Relaxed crystal structures

Pb(OH)Cl (C2/m), relaxed in vdW-DF-cx:
{"group": "C2/m", "cell": {"a": 10.821, "b": 3.988, "c": 7.204, "beta": 117.25}, "sites": [["Pb", "4i", 0.1707, 0, 0.236], ["O", "4i", 0.1991, 0, 0.5886], ["H", "4i", 0.117, 0, 0.6126], ["Cl", "4i", 0.431, 0, 0.1857]]}

Cs2HI3Cl2 (C2/m), relaxed in vdW-DF-cx:
{"group": "C2/m", "cell": {"a": 6.504, "b": 6.662, "c": 13.798, "beta": 90.3}, "sites": [["I", "2a", 0, 0, 0], ["I", "4i", 0.2942, 0, 0.1607], ["Cs", "4i", 0.8073, 0, 0.3094], ["Cl", "4i", 0.3149, 0, 0.4274], ["H", "2d", 0.5, 0, 0.5]]}

Cs2HI3Cl2 (C2/m), relaxed in r2SCAN:
{"group": "C2/m", "cell": {"a": 6.743, "b": 6.731, "c": 14.434, "beta": 94.09}, "sites": [["I", "2a", 0, 0, 0], ["I", "4i", 0.2474, 0, 0.1748], ["Cs", "4i", 0.7824, 0, 0.3175], ["Cl", "4i", 0.3128, 0, 0.4308], ["H", "2d", 0.5, 0, 0.5]]}

CsHI2Cl2 (C2/m), relaxed in vdW-DF-cx:
{"group": "C2/m", "cell": {"a": 9.021, "b": 6.627, "c": 7.531, "beta": 116.91}, "sites": [["H", "2a", 0, 0, 0], ["Cs", "2b", 0, 0.5, 0], ["Cl", "4i", 0.9475, 0, 0.1716], ["I", "4i", 0.3291, 0, 0.4084]]}

CsHBr2Cl2 (C2/m), relaxed in vdW-DF-cx:
{"group": "C2/m", "cell": {"a": 8.621, "b": 6.523, "c": 7.146, "beta": 118.33}, "sites": [["H", "2a", 0, 0, 0], ["Cs", "2b", 0, 0.5, 0], ["Cl", "4i", -0.038, 0, 0.1932], ["Br", "4i", 0.3419, 0, 0.4163]]}

CsHI2Cl2 (Cm), relaxed in vdW-DF-cx:
{"group": "Cm", "cell": {"a": 9.06, "b": 6.64, "c": 7.533, "beta": 116.95}, "sites": [["Cs", "2a", 0.5, 0, 0.065], ["H", "2a", -0.0017, 0, 1.0326], ["Cl", "2a", 0.0465, 0, 0.8742], ["Cl", "2a", 0.9415, 0, 0.2225], ["I", "2a", 0.3044, 0, 0.4555], ["I", "2a", 0.6459, 0, 0.6397]]}

Cs2HBr3Cl2 (C2/m), relaxed in r2SCAN:
{"group": "C2/m", "cell": {"a": 6.58, "b": 6.586, "c": 13.072, "beta": 93.37}, "sites": [["Br", "2a", 0, 0, 0], ["Br", "4i", 0.2478, 0, 0.1581], ["Cs", "4i", 0.7806, 0, 0.293], ["Cl", "4i", 0.3101, 0, 0.4237], ["H", "2d", 0.5, 0, 0.5]]}

Tl2(BH4)Cl (R3m), relaxed in vdW-DF-cx:
{"group": "R3m", "cell": {"a": 4.687, "c": 21.999}, "sites": [["Cl", "3a", 0, 0, 0], ["Tl", "3a", 0, 0, 0.2561], ["Tl", "3a", 0, 0, 0.7445], ["B", "3a", 0, 0, 0.5009], ["H", "3a", 0, 0, 0.5574], ["H", "9b", 0.8558, 0.1442, 0.4822]]}

Tl3(BH4)Cl2 (P3m1), relaxed in vdW-DF-cx:
{"group": "P3m1", "cell": {"a": 4.639, "c": 10.941}, "sites": [["B", "1a", 0, 0, 0], ["H", "1a", 0, 0, 0.1137], ["H", "3d", 0.8543, 0.1457, 0.9627], ["Tl", "1c", "2/3", "1/3", 0.1811], ["Cl", "1b", "1/3", "2/3", 0.3388], ["Tl", "1a", 0, 0, 0.4979], ["Cl", "1c", "2/3", "1/3", 0.6577], ["Tl", "1b", "1/3", "2/3", 0.8174]]}

Tl3(BH4)Cl2 (P3m1), relaxed in vdW-DF-cx:
{"group": "P3m1", "cell": {"a": 5.289, "c": 7.414}, "sites": [["B", "1a", 0, 0, 0.965], ["H", "1a", 0, 0, 0.132], ["H", "3d", 0.8725, 0.1275, 0.9088], ["Tl", "1c", "2/3", "1/3", 0.1741], ["Cl", "1b", "1/3", "2/3", 0.2997], ["Tl", "1a", 0, 0, 0.4768], ["Cl", "1c", "2/3", "1/3", 0.6012], ["Tl", "1b", "1/3", "2/3", 0.7796]]}

Cs2HBr3Cl2 (R-3m), relaxed in r2SCAN:
{"group": "R-3m", "cell": {"a": 6.386, "c": 22.532}, "sites": [["Br", "3a", 0, 0, 0], ["Br", "6c", 0, 0, 0.1129], ["Cs", "6c", 0, 0, 0.2648], ["Cl", "6c", 0, 0, 0.4301], ["H", "3b", 0, 0, 0.5]]}

Tl3(BH4)Cl2 (Amm2), relaxed in vdW-DF-cx:
{"group": "Amm2", "cell": {"a": 4.246, "b": 4.929, "c": 18.357}, "sites": [["B", "2a", 0, 0, 0], ["H", "4c", 0.2379, 0, 0.0387], ["H", "4d", 0, 0.204, 0.9603], ["Tl", "2b", 0.5, 0, 0.503], ["Tl", "2a", 0, 0, 0.1797], ["Tl", "2a", 0, 0, 0.8226], ["Cl", "2b", 0.5, 0, 0.674], ["Cl", "2b", 0.5, 0, 0.3312]]}

Tl2(OH)Cl (P21/m), relaxed in r2SCAN:
{"group": "P2_1/m", "cell": {"a": 6.584, "b": 4.046, "c": 9.223, "beta": 116.77}, "sites": [["Tl", "2e", 0.2504, 0.75, 0.9773], ["Tl", "2e", 0.1505, 0.75, 0.3563], ["O", "2e", 0.1924, 0.25, 0.1253], ["H", "2e", 0.3434, 0.25, 0.2158], ["Cl", "2e", 0.3699, 0.25, 0.63]]}

Tl2(OH)Cl (P21/m), relaxed in vdW-DF-cx:
{"group": "P2_1/m", "cell": {"a": 6.492, "b": 4.032, "c": 8.808, "beta": 115.27}, "sites": [["Tl", "2e", 0.2528, 0.75, 0.9675], ["Tl", "2e", 0.1494, 0.75, 0.3555], ["O", "2e", 0.1959, 0.25, 0.1266], ["H", "2e", 0.3507, 0.25, 0.2178], ["Cl", "2e", 0.3711, 0.25, 0.6382]]}

Tl3(OH)2Cl (C2/m), relaxed in vdW-DF-cx:
{"group": "C2/m", "cell": {"a": 11.412, "b": 3.975, "c": 6.522, "beta": 99.14}, "sites": [["Tl", "2a", 0, 0, 0], ["Cl", "2c", 0, 0, 0.5], ["Tl", "4i", 0.2641, 0, 0.7289], ["O", "4i", 0.6537, 0, 0.857], ["H", "4i", 0.5909, 0, 0.7346]]}

Tl3(OH)2Cl (Cm), relaxed in vdW-DF-cx:
{"group": "Cm", "cell": {"a": 11.87, "b": 3.908, "c": 6.601, "beta": 101.51}, "sites": [["Tl", "2a", 0.022, 0, 0], ["Cl", "2a", 0.9879, 0, 0.5334], ["Tl", "2a", 0.2755, 0, 0.8017], ["Tl", "2a", 0.738, 0, 0.3449], ["O", "2a", 0.6422, 0, 0.8795], ["O", "2a", 0.3165, 0, 0.1803], ["H", "2a", 0.592, 0, 0.741], ["H", "2a", 0.3946, 0, 0.2646]]}

Tl4(OH)Cl3 (R3m), relaxed in vdW-DF-cx:
{"group": "R3m", "cell": {"a": 8.471, "c": 12.07}, "sites": [["O", "3a", 0, 0, 0.068], ["H", "3a", 0, 0, 0.987], ["Tl", "9b", 0.8377, 0.1623, 0.1391], ["Tl", "3a", 0, 0, 0.474], ["Cl", "9b", 0.1629, 0.8371, 0.3025]]}

Tl4(OH)Cl3 (P1), relaxed in r2SCAN:
{"group": "P1", "cell": {"a": 6.335, "b": 6.314, "c": 6.302, "alpha": 82.42, "beta": 85.15, "gamma": 81.54}, "sites": [["Tl", "1a", 0, 0, 0], ["Tl", "1a", 0.0427, 0.4308, 0.5581], ["Tl", "1a", 0.5578, -0.0112, 0.4415], ["Tl", "1a", 0.4386, 0.5487, 1.0151], ["O", "1a", 0.4105, 0.3773, 0.3885], ["H", "1a", 0.4994, 0.4454, 0.4685], ["Cl", "1a", 0.9136, 0.5021, 0.1085], ["Cl", "1a", 0.1001, 0.9146, 0.4978], ["Cl", "1a", 0.5054, 0.0967, 0.9122]]}

Tl4(OH)Cl3 (R3), relaxed in vdW-DF-cx:
{"group": "R3", "cell": {"a": 8.17, "c": 12.227}, "sites": [["Tl", "3a", 0, 0, 0], ["Tl", "9b", 0.671, 0.7746, 0.3285], ["O", "3a", 0, 0, 0.3858], ["H", "3a", 0, 0, 0.4658], ["Cl", "9b", 0.7386, 0.0742, 0.1685]]}
